Relaxed crystal structures

ReIrB (P63mc), relaxed in r2SCAN:
{"group": "P6_3mc", "cell": {"a": 2.873, "c": 9.963}, "sites": [["Re", "2b", "1/3", "2/3", 0.108], ["Ir", "2b", "1/3", "2/3", 0.3926], ["B", "2b", "1/3", "2/3", 0.7502]]}

HfIr3B4 (P63/m), relaxed in r2SCAN:
{"group": "P6_3/m", "cell": {"a": 7.577, "c": 3.509}, "sites": [["Hf", "2d", "2/3", "1/3", 0.25], ["Ir", "6h", 0.0762, 0.3325, 0.25], ["B", "6h", 0.5517, 0.9493, 0.25], ["B", "2b", 0, 0, 0]]}

TaIr3B4 (P63/m), relaxed in r2SCAN:
{"group": "P6_3/m", "cell": {"a": 7.468, "c": 3.534}, "sites": [["Ta", "2d", "2/3", "1/3", 0.25], ["Ir", "6h", 0.0779, 0.3321, 0.25], ["B", "6h", 0.553, 0.9557, 0.25], ["B", "2b", 0, 0, 0]]}

HfTaIr6B8 (P-6), relaxed in r2SCAN:
{"group": "P-6", "cell": {"a": 7.524, "c": 3.522}, "sites": [["Hf", "1f", "2/3", "1/3", 0.5], ["Ta", "1c", "1/3", "2/3", 0], ["Ir", "3k", 0.076, 0.3319, 0.5], ["Ir", "3j", 0.9254, 0.6676, 0], ["B", "3k", 0.5497, 0.9482, 0.5], ["B", "3j", 0.4456, 0.0466, 0], ["B", "2g", 0, 0, 0.2478]]}

NbIr2B2 (Cc), relaxed in r2SCAN:
{"group": "Cc", "cell": {"a": 8.178, "b": 4.778, "c": 6.05, "beta": 102.44}, "sites": [["Nb", "4a", 0, 0.1122, 0], ["Ir", "4a", 0.1915, 0.6123, 0.1843], ["Ir", "4a", 0.3448, 0.11, 0.0952], ["B", "4a", 0.0111, 0.3717, 0.3502], ["B", "4a", 0.1985, 0.1955, 0.3546]]}

NbIr2B2 (Imm2), relaxed in r2SCAN:
{"group": "Imm2", "cell": {"a": 3.28, "b": 4.714, "c": 7.489}, "sites": [["Ir", "2a", 0, 0, 0], ["Nb", "2b", 0, 0.5, 0.1895], ["Ir", "2b", 0, 0.5, 0.8086], ["B", "4d", 0, 0.814, 0.4755]]}

NbIr2B2 (C2/m), relaxed in r2SCAN:
{"group": "C2/m", "cell": {"a": 8.385, "b": 4.897, "c": 6.202, "beta": 105.47}, "sites": [["Nb", "4i", 0.2221, 0, 0.3337], ["Ir", "4i", 0.8698, 0, 0.233], ["Ir", "4i", 0.545, 0, 0.2317], ["B", "4g", 0, 0.1735, 0], ["B", "4h", 0, 0.2503, 0.5]]}

TiIr2B2 (C2/m), no spin, relaxed in r2SCAN:
{"group": "C2/m", "cell": {"a": 8.135, "b": 4.906, "c": 6.202, "beta": 111.66}, "sites": [["Ti", "4i", 0.2243, 0, 0.3475], ["Ir", "4i", 0.8451, 0, 0.1988], ["Ir", "4i", 0.5187, 0, 0.2273], ["B", "4g", 0, 0.173, 0], ["B", "4h", 0, 0.215, 0.5]]}

NbIr2B2 (R3m), relaxed in r2SCAN:
{"group": "R3m", "cell": {"a": 3.408, "c": 18.609}, "sites": [["Nb", "3a", 0, 0, 0], ["Ir", "3a", 0, 0, 0.221], ["Ir", "3a", 0, 0, 0.4424], ["B", "3a", 0, 0, 0.5823], ["B", "3a", 0, 0, 0.7443]]}
